Relaxed structures: P21/m ZrSe3(101) on I-42m Cu2CdSiTe4(103)

3 cells of ZrSe3(101) on 2 of Cu2CdSiTe4(103), with [010] along [3-1-1]; the film is strained by +3.3% and −1.0% in the plane and −0.5% along its normal. The learned potential PET-MAD placed the film on the substrate, for up to three pairs of terminations. DFT then relaxed up to 6 Å on each side of the interface, with the rest of the substrate held and the rest of the film rigid, and the same atoms of each slab alone.

The interface (14 Cd, 28 Cu, 90 Se, 14 Si, 56 Te and 30 Zr atoms), relaxed in r2SCAN+rVV10:
232
Lattice="3.0596 10.9083 0 -12.2386 0 0 0 0 60.48" pbc="T T F"
Te -10.913 1.288 7.499
Te -4.794 1.288 7.499
Te -7.666 8.078 8.296
Te -1.546 8.078 8.296
Si -8.716 10.256 8.62
Si -2.596 10.256 8.62
Te -7.35 4.119 9.127
Te -1.23 4.119 9.127
Cu -8.761 6.166 9.511
Cu -2.642 6.166 9.511
Cd -9.113 1.987 9.59
Cd -2.994 1.987 9.59
Te -4.55 10.469 10.131
Te 1.569 10.469 10.131
Cu -6.269 8.532 10.41
Cu -0.149 8.532 10.41
Te -4.766 6.479 10.775
Te 1.353 6.479 10.775
Si -6.117 4.386 11.297
Si 0.002 4.386 11.297
Te -10.809 2.363 11.864
Te -4.689 2.363 11.864
Cu -6.13 0.261 12.119
Cu -0.011 0.261 12.119
Te -7.55 9.24 12.525
Te -1.43 9.24 12.525
Cd -9.179 6.979 12.957
Cd -3.06 6.979 12.957
Te -7.524 4.727 13.402
Te -1.405 4.727 13.402
Cu -9.179 2.813 13.784
Cu -3.06 2.813 13.784
Te -7.774 0.688 14.031
Te -1.655 0.688 14.031
Si -6.119 9.554 14.61
Si 0 9.554 14.61
Te -4.714 7.512 15.19
Te 1.405 7.512 15.19
Cu -6.119 5.387 15.437
Cu 0 5.387 15.437
Te -10.584 3.472 15.819
Te -4.465 3.472 15.819
Cd -6.119 1.22 16.263
Cd 0 1.22 16.263
Te -7.524 9.876 16.708
Te -1.405 9.876 16.708
Cu -9.179 7.962 17.09
Cu -3.06 7.962 17.09
Te -7.774 5.837 17.337
Te -1.655 5.837 17.337
Si -9.179 3.795 17.917
Si -3.06 3.795 17.917
Te -7.774 1.753 18.496
Te -1.655 1.753 18.496
Cu -6.119 10.536 18.743
Cu 0 10.536 18.743
Te -4.465 8.621 19.125
Te 1.655 8.621 19.125
Cd -6.119 6.369 19.57
Cd 0 6.369 19.57
Te -10.584 4.117 20.015
Te -4.465 4.117 20.015
Cu -6.119 2.202 20.396
Cu 0 2.202 20.396
Te -10.834 0.077 20.643
Te -4.714 0.077 20.643
Si -9.179 8.944 21.223
Si -3.06 8.944 21.223
Te -7.774 6.902 21.803
Te -1.655 6.902 21.803
Cu -9.179 4.777 22.05
Cu -3.06 4.777 22.05
Te -7.524 2.862 22.431
Te -1.405 2.862 22.431
Cd -9.179 0.61 22.876
Cd -3.06 0.61 22.876
Te -4.465 9.266 23.321
Te 1.655 9.266 23.321
Cu -6.119 7.351 23.703
Cu 0 7.351 23.703
Te -4.714 5.227 23.95
Te 1.405 5.227 23.95
Si -6.119 3.185 24.529
Si 0 3.185 24.529
Te -4.745 1.105 25.062
Te -10.797 1.172 25.119
Cu -9.133 9.942 25.324
Cu -3.159 9.94 25.445
Te -1.452 8.008 25.675
Te -7.514 8.002 25.775
Cd -9.124 5.721 26.166
Cd -3.092 5.742 26.243
Te -7.574 3.409 26.625
Te -1.444 3.445 26.612
Cu -3.143 1.508 26.993
Te 1.49 10.384 27.242
Cu -9.448 1.643 27.261
Te -4.862 10.408 27.33
Si 0.15 8.243 27.626
Si -6.209 8.304 27.958
Cu -5.654 3.83 28.155
Cu 0.455 3.779 28.218
Te 1.412 6.17 28.378
Te -4.827 6.203 28.486
Cd -5.621 0.177 28.769
Te -4.039 2.302 29.228
Cd -12.005 0.177 29.369
Te -10.308 2.315 29.554
Te -1.29 8.694 29.605
Cu -3.17 7.114 30.069
Cu -9.815 7.688 30.144
Te -7.524 8.689 30.148
Se -1.576 0.951 31.795
Se 0.67 8.196 31.772
Se -0.553 4.598 31.88
Se -3.87 3.626 32.328
Se -1.847 10.841 32.282
Se -2.822 7.184 32.374
Se -8.211 0.915 33.196
Se -7.204 4.517 33.233
Se -6.153 8.176 33.168
Zr -5.742 2.164 33.531
Zr -4.776 5.784 33.58
Zr -3.74 9.458 33.562
Se -0.148 0.549 33.659
Se 0.907 4.147 33.67
Zr -1.566 2.923 33.8
Zr -0.469 6.52 33.823
Zr 0.501 10.162 33.785
Se 1.914 7.827 33.912
Se -3.553 1.494 35.048
Se -1.509 8.775 35.044
Se -2.518 5.155 35.073
Se -7.162 0.609 35.302
Se -6.151 4.216 35.33
Se -5.103 7.868 35.32
Se -8.565 7.206 36.349
Se -9.59 3.567 36.369
Se -7.551 10.842 36.366
Se -0.737 2.637 36.584
Se 0.283 6.264 36.605
Se 1.298 9.926 36.597
Se -5.237 0.061 37.751
Zr -2.808 1.273 37.758
Se -4.217 3.697 37.751
Zr -1.788 4.909 37.758
Se -3.197 7.333 37.751
Zr -0.768 8.546 37.758
Zr -10.701 1.91 38.258
Se -8.272 3.105 38.269
Zr -9.682 5.546 38.258
Se -7.252 6.741 38.269
Zr -8.662 9.182 38.258
Se -6.232 10.377 38.269
Se -0.529 0.546 39.401
Se 0.49 4.182 39.401
Se 1.51 7.818 39.401
Se -2.937 3.236 39.664
Se -1.917 6.872 39.664
Se -0.897 10.508 39.664
Se -6.526 2.604 40.761
Se -5.506 6.241 40.761
Se -4.486 9.877 40.761
Se -9.96 1.654 41.021
Se -8.94 5.29 41.021
Se -7.921 8.926 41.021
Zr -12.025 0.294 42.166
Se -1.196 2.717 42.159
Zr -11.005 3.93 42.166
Se -0.176 6.354 42.159
Zr -9.985 7.566 42.166
Se 0.844 9.99 42.159
Zr -7.68 0.931 42.666
Se -5.251 2.126 42.677
Zr -6.66 4.567 42.666
Se -4.231 5.762 42.677
Zr -5.64 8.203 42.666
Se -3.211 9.398 42.677
Se -8.727 3.203 43.809
Se -7.707 6.839 43.809
Se -6.687 10.475 43.809
Se 0.084 2.257 44.072
Se 1.104 5.893 44.072
Se 2.124 9.529 44.072
Se -3.504 1.625 45.169
Se -2.484 5.261 45.169
Se -1.464 8.898 45.169
Se -6.939 0.674 45.429
Se -5.919 4.311 45.429
Se -4.899 7.947 45.429
Se -10.413 1.738 46.567
Zr -7.984 2.951 46.574
Se -9.394 5.374 46.567
Zr -6.964 6.587 46.574
Se -8.374 9.011 46.567
Zr -5.944 10.223 46.574
Se -2.229 1.146 47.085
Zr -3.639 3.587 47.074
Se -1.21 4.782 47.085
Zr -2.619 7.224 47.074
Se -0.19 8.419 47.085
Zr -1.599 10.86 47.074
Se -5.706 2.218 48.223
Se -4.686 5.854 48.223
Se -3.667 9.49 48.223
Se -9.11 1.298 48.464
Se -8.091 4.934 48.464
Se -7.071 8.57 48.464
Se -0.381 0.652 49.601
Se 0.639 4.288 49.601
Se 1.659 7.924 49.601
Se -2.904 3.353 49.8
Se -1.885 6.989 49.8
Se -0.865 10.625 49.8
Zr -4.906 1.957 51.043
Zr -3.886 5.593 51.043
Zr -2.866 9.229 51.043
Se -7.352 0.688 51.104
Se -6.332 4.324 51.104
Se -5.312 7.96 51.104
Zr -0.76 2.723 51.383
Zr 0.26 6.359 51.383
Zr 1.28 9.995 51.383
Se -11.554 0.345 51.678
Se -10.534 3.981 51.678
Se -9.514 7.617 51.678
Se -2.611 1.294 52.666
Se -1.591 4.93 52.666
Se -0.571 8.566 52.666
Se -5.963 0.285 52.951
Se -4.943 3.921 52.951
Se -3.923 7.557 52.951

The strained slab of P21/m ZrSe3(101) alone (90 Se and 30 Zr atoms), relaxed in r2SCAN+rVV10:
120
Lattice="3.0596 10.9083 0 -12.2386 0 0 0 0 34.56" pbc="T T F"
Se -1.504 0.894 6.765
Se -0.484 4.53 6.765
Se 0.537 8.166 6.765
Se -3.798 3.518 7.028
Se -2.778 7.154 7.028
Se -1.758 10.79 7.028
Se -8.127 0.823 7.988
Se -7.107 4.459 7.989
Se -6.087 8.095 7.988
Zr -5.664 2.087 8.305
Zr -4.644 5.723 8.305
Zr -3.624 9.359 8.305
Se -0.107 0.503 8.614
Se 0.913 4.139 8.614
Se 1.933 7.775 8.614
Zr -1.532 2.862 8.671
Zr -0.512 6.498 8.671
Zr 0.508 10.134 8.671
Se -3.542 1.467 9.914
Se -2.522 5.103 9.913
Se -1.502 8.739 9.913
Se -7.089 0.53 10.08
Se -6.069 4.167 10.08
Se -5.049 7.803 10.08
Se -9.563 3.533 11.227
Se -8.543 7.169 11.227
Se -7.523 10.805 11.227
Se -0.726 2.604 11.464
Se 0.294 6.241 11.464
Se 1.314 9.877 11.464
Se -5.226 0.026 12.614
Zr -2.796 1.238 12.621
Se -4.206 3.662 12.614
Zr -1.776 4.874 12.621
Se -3.186 7.298 12.614
Zr -0.756 8.511 12.621
Zr -10.69 1.875 13.121
Se -8.26 3.07 13.133
Zr -9.67 5.511 13.121
Se -7.24 6.706 13.133
Zr -8.65 9.147 13.121
Se -6.22 10.342 13.133
Se -0.518 0.511 14.264
Se 0.502 4.147 14.264
Se 1.522 7.783 14.264
Se -2.925 3.201 14.528
Se -1.905 6.837 14.528
Se -0.886 10.473 14.528
Se -6.514 2.57 15.624
Se -5.494 6.206 15.624
Se -4.474 9.842 15.624
Se -9.949 1.619 15.885
Se -8.929 5.255 15.885
Se -7.909 8.891 15.885
Zr -12.014 0.259 17.029
Se -1.184 2.683 17.022
Zr -10.994 3.895 17.029
Se -0.165 6.319 17.022
Zr -9.974 7.531 17.029
Se 0.855 9.955 17.022
Zr -7.668 0.896 17.529
Se -5.239 2.091 17.541
Zr -6.649 4.532 17.529
Se -4.219 5.727 17.541
Zr -5.629 8.168 17.529
Se -3.199 9.363 17.541
Se -8.715 3.168 18.672
Se -7.695 6.804 18.672
Se -6.675 10.44 18.672
Se 0.096 2.222 18.936
Se 1.116 5.858 18.936
Se 2.136 9.494 18.936
Se -3.493 1.59 20.032
Se -2.473 5.226 20.032
Se -1.453 8.863 20.032
Se -6.928 0.639 20.293
Se -5.908 4.276 20.293
Se -4.888 7.912 20.293
Se -10.402 1.703 21.43
Zr -7.972 2.916 21.437
Se -9.382 5.339 21.43
Zr -6.952 6.552 21.437
Se -8.362 8.976 21.43
Zr -5.933 10.188 21.437
Se -2.218 1.111 21.948
Zr -3.627 3.553 21.937
Se -1.198 4.747 21.948
Zr -2.607 7.189 21.937
Se -0.178 8.384 21.948
Zr -1.588 10.825 21.937
Se -5.694 2.183 23.087
Se -4.675 5.819 23.087
Se -3.655 9.455 23.087
Se -9.099 1.263 23.328
Se -8.079 4.899 23.328
Se -7.059 8.535 23.328
Se -0.369 0.617 24.465
Se 0.651 4.253 24.465
Se 1.671 7.889 24.465
Se -2.893 3.318 24.663
Se -1.873 6.954 24.663
Se -0.853 10.59 24.663
Zr -4.894 1.922 25.907
Zr -3.874 5.558 25.907
Zr -2.854 9.194 25.907
Se -7.34 0.653 25.967
Se -6.32 4.289 25.967
Se -5.3 7.925 25.967
Zr -0.748 2.688 26.246
Zr 0.272 6.324 26.246
Zr 1.292 9.96 26.246
Se -11.542 0.31 26.541
Se -10.522 3.946 26.541
Se -9.502 7.582 26.541
Se -2.599 1.259 27.529
Se -1.579 4.895 27.529
Se -0.56 8.531 27.529
Se -5.951 0.25 27.815
Se -4.931 3.886 27.815
Se -3.912 7.522 27.815

The interface (14 Cd, 28 Cu, 90 Se, 14 Si, 56 Te and 30 Zr atoms), relaxed in r2SCAN+rVV10:
232
Lattice="3.0596 10.9083 0 -12.2386 0 0 0 0 60.48" pbc="T T F"
Te -4.255 9.745 7.793
Te 1.864 9.745 7.793
Te -10.162 5.225 8.203
Te -4.043 5.225 8.203
Cu -9.074 0.31 8.588
Cu -2.955 0.31 8.588
Cd -5.508 7.434 8.923
Cd 0.612 7.434 8.923
Te -11.035 1.507 9.369
Te -4.915 1.507 9.369
Cu -5.637 4.099 9.666
Cu 0.483 4.099 9.666
Si -9.108 10.191 9.922
Si -2.989 10.191 9.922
Cu -9.462 5.985 10.538
Cu -3.343 5.985 10.538
Te -7.804 8.062 10.485
Te -1.684 8.062 10.485
Te -7.613 4.168 11.174
Te -1.494 4.168 11.174
Cd -9.176 1.815 11.52
Cd -3.056 1.815 11.52
Te -4.464 10.467 12.002
Te 1.655 10.467 12.002
Cu -6.14 8.546 12.367
Cu -0.02 8.546 12.367
Te -4.71 6.438 12.666
Te 1.41 6.438 12.666
Si -6.119 4.405 13.217
Si 0 4.405 13.217
Te -10.834 2.363 13.796
Te -4.714 2.363 13.796
Cu -6.119 0.238 14.043
Cu 0 0.238 14.043
Te -7.524 9.231 14.425
Te -1.405 9.231 14.425
Cd -9.179 6.979 14.87
Cd -3.06 6.979 14.87
Te -7.524 4.727 15.315
Te -1.405 4.727 15.315
Cu -9.179 2.813 15.696
Cu -3.06 2.813 15.696
Te -7.774 0.688 15.943
Te -1.655 0.688 15.943
Si -6.119 9.554 16.523
Si 0 9.554 16.523
Te -4.714 7.512 17.103
Te 1.405 7.512 17.103
Cu -6.119 5.387 17.349
Cu 0 5.387 17.349
Te -10.584 3.472 17.731
Te -4.465 3.472 17.731
Cd -6.119 1.22 18.176
Cd 0 1.22 18.176
Te -7.524 9.876 18.621
Te -1.405 9.876 18.621
Cu -9.179 7.962 19.003
Cu -3.06 7.962 19.003
Te -7.774 5.837 19.25
Te -1.655 5.837 19.25
Si -9.179 3.795 19.829
Si -3.06 3.795 19.829
Te -7.774 1.753 20.409
Te -1.655 1.753 20.409
Cu -6.119 10.536 20.656
Cu 0 10.536 20.656
Te -4.465 8.621 21.038
Te 1.655 8.621 21.038
Cd -6.119 6.369 21.483
Cd 0 6.369 21.483
Te -10.584 4.117 21.927
Te -4.465 4.117 21.927
Cu -6.119 2.202 22.309
Cu 0 2.202 22.309
Te -10.834 0.077 22.556
Te -4.714 0.077 22.556
Si -9.179 8.944 23.136
Si -3.06 8.944 23.136
Te -7.774 6.902 23.715
Te -1.655 6.902 23.715
Cu -9.179 4.777 23.962
Cu -3.06 4.777 23.962
Te -7.524 2.862 24.344
Te -1.405 2.862 24.344
Cd -3.009 0.568 24.752
Cd -9.236 0.663 24.818
Te -4.544 9.294 25.172
Te 1.716 9.268 25.304
Cu 0.072 7.342 25.554
Cu -6.2 7.383 25.684
Te -4.753 5.258 25.813
Te 1.45 5.213 25.893
Si -6.106 3.196 26.412
Si 0.014 3.177 26.475
Te -4.685 1.158 26.937
Te -10.838 1.108 27.104
Cu -3.087 9.972 27.116
Te -1.53 7.992 27.425
Cu -9.271 9.963 27.495
Te -7.513 8.059 27.799
Cd -8.927 5.615 28.002
Cd -3.049 5.666 28.006
Cu -8.722 1.339 28.426
Cu -2.733 1.623 28.4
Te -7.31 3.428 28.611
Te -1.228 3.62 28.638
Te -4.323 10.3 29.29
Te 1.291 10.463 29.405
Si -5.626 8.203 29.547
Si -0.308 8.575 29.529
Te 0.995 6.436 29.896
Te -4.556 6.12 30.277
Se -6.917 8.734 31.556
Se -1.209 8.697 31.644
Se -8.996 1.557 31.661
Se -7.89 5.093 31.679
Se 0.099 0.57 31.931
Se -10.031 7.722 31.883
Se 1.108 4.052 32.011
Se -3.345 1.524 32.536
Se -2.343 5.172 32.73
Zr 0.981 10.024 32.828
Zr 0.044 6.452 33.029
Zr -0.887 2.749 33.099
Se -7.482 1.077 33.411
Se -5.463 8.399 33.386
Se -6.414 4.662 33.46
Zr -6.915 10.809 33.545
Zr -8.919 3.442 33.599
Zr -7.863 6.988 33.593
Se -8.983 9.303 34.528
Se -2.434 1.125 34.684
Se -9.965 5.714 34.71
Se -0.12 8.448 34.707
Se -11.016 2.077 34.766
Se -1.267 4.832 34.832
Se -5.832 0.517 36.027
Se -4.8 4.154 36.024
Se -3.781 7.791 36.022
Se -8.187 3.21 36.304
Se -7.156 6.857 36.291
Se -6.169 10.486 36.269
Se -0.47 0.643 37.412
Zr -10.279 1.856 37.419
Se 0.55 4.279 37.412
Zr -9.259 5.492 37.419
Se 1.57 7.915 37.412
Zr -8.239 9.128 37.419
Se -4.525 0.051 37.93
Zr -5.934 2.493 37.919
Se -3.505 3.688 37.93
Zr -4.914 6.129 37.919
Se -2.485 7.324 37.93
Zr -3.894 9.765 37.919
Se -8.001 1.129 39.062
Se -6.981 4.765 39.062
Se -5.961 8.401 39.062
Se -11.428 0.183 39.325
Se -10.408 3.819 39.325
Se -9.388 7.455 39.325
Se -1.758 3.187 40.422
Se -0.738 6.823 40.422
Se 0.282 10.459 40.422
Se -5.193 2.236 40.682
Se -4.173 5.873 40.682
Se -3.153 9.509 40.682
Zr -7.258 0.877 41.827
Se -8.667 3.3 41.82
Zr -6.238 4.513 41.827
Se -7.648 6.936 41.82
Zr -5.218 8.149 41.827
Se -6.628 10.572 41.82
Zr -2.913 1.513 42.327
Se -0.483 2.708 42.338
Zr -1.893 5.149 42.327
Se 0.536 6.344 42.338
Zr -0.873 8.786 42.327
Se 1.556 9.98 42.338
Se -4.979 0.15 43.47
Se -3.96 3.786 43.47
Se -2.94 7.422 43.47
Se -7.387 2.84 43.733
Se -6.367 6.476 43.733
Se -5.347 10.112 43.733
Se -10.976 2.208 44.83
Se -9.956 5.844 44.83
Se -8.936 9.48 44.83
Se -2.172 1.257 45.09
Se -1.152 4.893 45.09
Se -0.132 8.529 45.09
Se -5.646 2.321 46.228
Zr -3.217 3.534 46.234
Se -4.626 5.957 46.228
Zr -2.197 7.17 46.234
Se -3.606 9.593 46.228
Zr -1.177 10.806 46.234
Zr 0.108 0.534 46.734
Se -9.701 1.729 46.746
Zr 1.128 4.17 46.734
Se -8.681 5.365 46.746
Zr 2.148 7.806 46.734
Se -7.661 9.001 46.746
Se -0.939 2.8 47.884
Se 0.081 6.436 47.884
Se 1.101 10.073 47.884
Se -4.343 1.88 48.125
Se -3.323 5.516 48.125
Se -2.303 9.152 48.125
Se -7.852 1.234 49.262
Se -6.832 4.87 49.262
Se -5.812 8.507 49.262
Se -11.396 0.299 49.461
Se -10.376 3.935 49.461
Se -9.356 7.571 49.461
Zr -0.138 2.539 50.704
Zr 0.881 6.175 50.704
Zr 1.901 9.812 50.704
Se -2.585 1.27 50.765
Se -1.565 4.907 50.765
Se -0.545 8.543 50.765
Zr -8.231 3.305 51.044
Zr -7.211 6.941 51.044
Zr -6.191 10.577 51.044
Se -6.787 0.927 51.339
Se -5.767 4.564 51.339
Se -4.747 8.2 51.339
Se -10.082 1.876 52.327
Se -9.062 5.512 52.327
Se -8.043 9.149 52.327
Se -1.196 0.868 52.612
Se -0.176 4.504 52.612
Se 0.844 8.14 52.612

The interface (14 Cd, 28 Cu, 90 Se, 14 Si, 56 Te and 30 Zr atoms), relaxed in r2SCAN+rVV10:
232
Lattice="3.0596 10.9083 0 -12.2386 0 0 0 0 64" pbc="T T F"
Te -4.255 9.745 7.636
Te 1.864 9.745 7.636
Te -10.162 5.225 8.046
Te -4.043 5.225 8.046
Cu -9.074 0.31 8.431
Cu -2.955 0.31 8.431
Cd -5.508 7.434 8.765
Cd 0.612 7.434 8.765
Te -11.035 1.507 9.211
Te -4.915 1.507 9.211
Cu -5.637 4.099 9.509
Cu 0.483 4.099 9.509
Si -9.108 10.191 9.765
Si -2.989 10.191 9.765
Te -7.804 8.062 10.328
Te -1.684 8.062 10.328
Cu -9.462 5.985 10.381
Cu -3.343 5.985 10.381
Te -7.613 4.168 11.017
Te -1.494 4.168 11.017
Cd -9.176 1.815 11.363
Cd -3.056 1.815 11.363
Te -4.464 10.467 11.845
Te 1.655 10.467 11.845
Cu -6.14 8.546 12.209
Cu -0.02 8.546 12.209
Te -4.71 6.438 12.509
Te 1.41 6.438 12.509
Si -6.119 4.405 13.059
Si 0 4.405 13.059
Te -10.834 2.363 13.639
Te -4.714 2.363 13.639
Cu -6.119 0.238 13.886
Cu 0 0.238 13.886
Te -7.524 9.231 14.268
Te -1.405 9.231 14.268
Cd -9.179 6.979 14.713
Cd -3.06 6.979 14.713
Te -7.524 4.727 15.157
Te -1.405 4.727 15.157
Cu -9.179 2.813 15.539
Cu -3.06 2.813 15.539
Te -7.774 0.688 15.786
Te -1.655 0.688 15.786
Si -6.119 9.554 16.366
Si 0 9.554 16.366
Te -4.714 7.512 16.945
Te 1.405 7.512 16.945
Cu -6.119 5.387 17.192
Cu 0 5.387 17.192
Te -10.584 3.472 17.574
Te -4.465 3.472 17.574
Cd -6.119 1.22 18.019
Cd 0 1.22 18.019
Te -7.524 9.876 18.464
Te -1.405 9.876 18.464
Cu -9.179 7.962 18.846
Cu -3.06 7.962 18.846
Te -7.774 5.837 19.092
Te -1.655 5.837 19.092
Si -9.179 3.795 19.672
Si -3.06 3.795 19.672
Te -7.774 1.753 20.252
Te -1.655 1.753 20.252
Cu -6.119 10.536 20.499
Cu 0 10.536 20.499
Te -4.465 8.621 20.881
Te 1.655 8.621 20.881
Cd -6.119 6.369 21.325
Cd 0 6.369 21.325
Te -10.584 4.117 21.77
Te -4.465 4.117 21.77
Cu -6.119 2.202 22.152
Cu 0 2.202 22.152
Te -10.834 0.077 22.399
Te -4.714 0.077 22.399
Si -9.179 8.944 22.978
Si -3.06 8.944 22.978
Te -7.774 6.902 23.558
Te -1.655 6.902 23.558
Cu -9.179 4.777 23.805
Cu -3.06 4.777 23.805
Te -7.524 2.862 24.187
Te -1.405 2.862 24.187
Cd -9.166 0.612 24.63
Cd -3.13 0.682 24.679
Te 1.55 9.282 25.003
Te -4.431 9.288 25.098
Cu -6.095 7.352 25.441
Cu -0.018 7.315 25.479
Te -4.676 5.233 25.745
Te 1.433 5.231 25.729
Si -6.126 3.21 26.326
Si -0.033 3.231 26.299
Te -10.887 1.144 26.786
Te -4.688 1.159 26.959
Cu -9.343 10.023 27.013
Cu -3.042 9.932 27.21
Te -7.747 8.056 27.285
Te -1.356 8.005 27.517
Cu -8.784 1.421 28.071
Cd -9.249 5.675 28.105
Cd -2.99 5.751 28.094
Te -7.453 3.511 28.437
Te -1.293 3.511 28.442
Cu -2.822 1.463 28.7
Si -5.816 8.32 28.784
Te 1.686 10.33 29.199
Te -4.625 10.4 29.205
Si 0.233 8.302 29.54
Te -5.173 6.296 29.854
Te 1.443 6.293 30.321
Se -1.353 8.844 31.133
Se -3.255 1.538 31.203
Se -2.084 5.171 31.338
Se -4.917 2.083 32.853
Se -3.817 5.604 32.911
Zr -0.602 10.542 33.226
Zr -2.421 3.257 33.335
Zr -1.493 7.036 33.297
Se -3.026 9.316 33.385
Se -1.458 0.963 34.2
Se 0.629 8.35 34.177
Se -0.378 4.708 34.26
Se -6.652 2.55 35.522
Se -5.63 6.176 35.521
Se -4.605 9.808 35.474
Se -3.311 3.53 35.869
Se -2.292 7.153 35.897
Se -1.274 10.824 35.878
Se 0.223 2.52 36.925
Se 1.238 6.181 36.92
Se 2.252 9.799 36.919
Zr -2.211 1.252 36.953
Zr -1.178 4.886 36.962
Zr -0.182 8.536 36.95
Zr -6.618 0.554 37.424
Se -8.024 2.939 37.393
Zr -5.575 4.207 37.447
Se -7.006 6.572 37.386
Zr -4.566 7.871 37.427
Se -5.968 10.207 37.559
Se -4.512 1.943 38.586
Se -3.492 5.579 38.586
Se -2.472 9.215 38.586
Se -1.085 2.889 38.849
Se -0.065 6.525 38.849
Se 0.955 10.162 38.849
Se -9.735 3.521 39.945
Se -8.715 7.157 39.945
Se -7.695 10.793 39.945
Se -7.32 0.836 40.206
Se -6.3 4.472 40.206
Se -5.28 8.108 40.206
Se -2.825 3.408 41.343
Se -1.806 7.044 41.343
Se -0.786 10.68 41.343
Zr -5.255 2.195 41.35
Zr -4.235 5.831 41.35
Zr -3.215 9.467 41.35
Se -12.029 0.364 41.862
Zr -9.6 1.559 41.85
Se -11.009 4 41.862
Zr -8.58 5.195 41.85
Se -9.99 7.636 41.862
Zr -7.56 8.831 41.85
Se -7.533 2.922 42.994
Se -6.513 6.559 42.994
Se -5.493 10.195 42.994
Se -5.126 0.232 43.257
Se -4.106 3.869 43.257
Se -3.086 7.505 43.257
Se -1.537 0.864 44.353
Se -0.517 4.5 44.353
Se 0.503 8.136 44.353
Se -10.341 1.815 44.614
Se -9.321 5.451 44.614
Se -8.301 9.087 44.614
Se -6.867 0.751 45.751
Zr -8.276 3.174 45.758
Se -5.847 4.387 45.751
Zr -7.256 6.811 45.758
Se -4.827 8.023 45.751
Zr -6.236 10.447 45.758
Se -2.812 1.343 46.27
Zr -0.383 2.538 46.258
Se -1.792 4.979 46.27
Zr 0.637 6.174 46.258
Se -0.772 8.615 46.27
Zr 1.657 9.81 46.258
Se -11.574 0.266 47.402
Se -10.554 3.902 47.402
Se -9.535 7.538 47.402
Se -8.147 1.212 47.665
Se -7.127 4.848 47.665
Se -6.107 8.484 47.665
Se -4.559 1.843 48.761
Se -3.539 5.479 48.761
Se -2.519 9.116 48.761
Se -1.124 2.794 49.022
Se -0.104 6.43 49.022
Se 0.916 10.066 49.022
Zr -0.08 0.532 50.169
Se -9.869 1.8 50.239
Zr 0.94 4.168 50.169
Se -8.849 5.436 50.239
Zr 1.96 7.804 50.169
Se -7.829 9.072 50.239
Se -5.887 2.222 50.66
Zr -3.461 3.487 50.658
Se -4.867 5.858 50.66
Zr -2.441 7.123 50.658
Se -3.847 9.494 50.66
Zr -1.421 10.759 50.658
Se -2.373 1.214 51.754
Se -1.354 4.85 51.754
Se -0.334 8.486 51.754
Se -11.245 2.199 52.089
Se -10.225 5.835 52.089
Se -9.205 9.471 52.089
Se -5.316 0.076 53.385
Se -4.296 3.712 53.385
Se -3.276 7.348 53.385
Zr -3.229 1.448 54.343
Zr -2.209 5.084 54.343
Zr -1.189 8.72 54.343
Se -0.816 2.739 54.755
Se 0.204 6.375 54.755
Se 1.224 10.011 54.755
Se -2.48 3.193 56.364
Se -1.46 6.829 56.364
Se -0.44 10.465 56.364
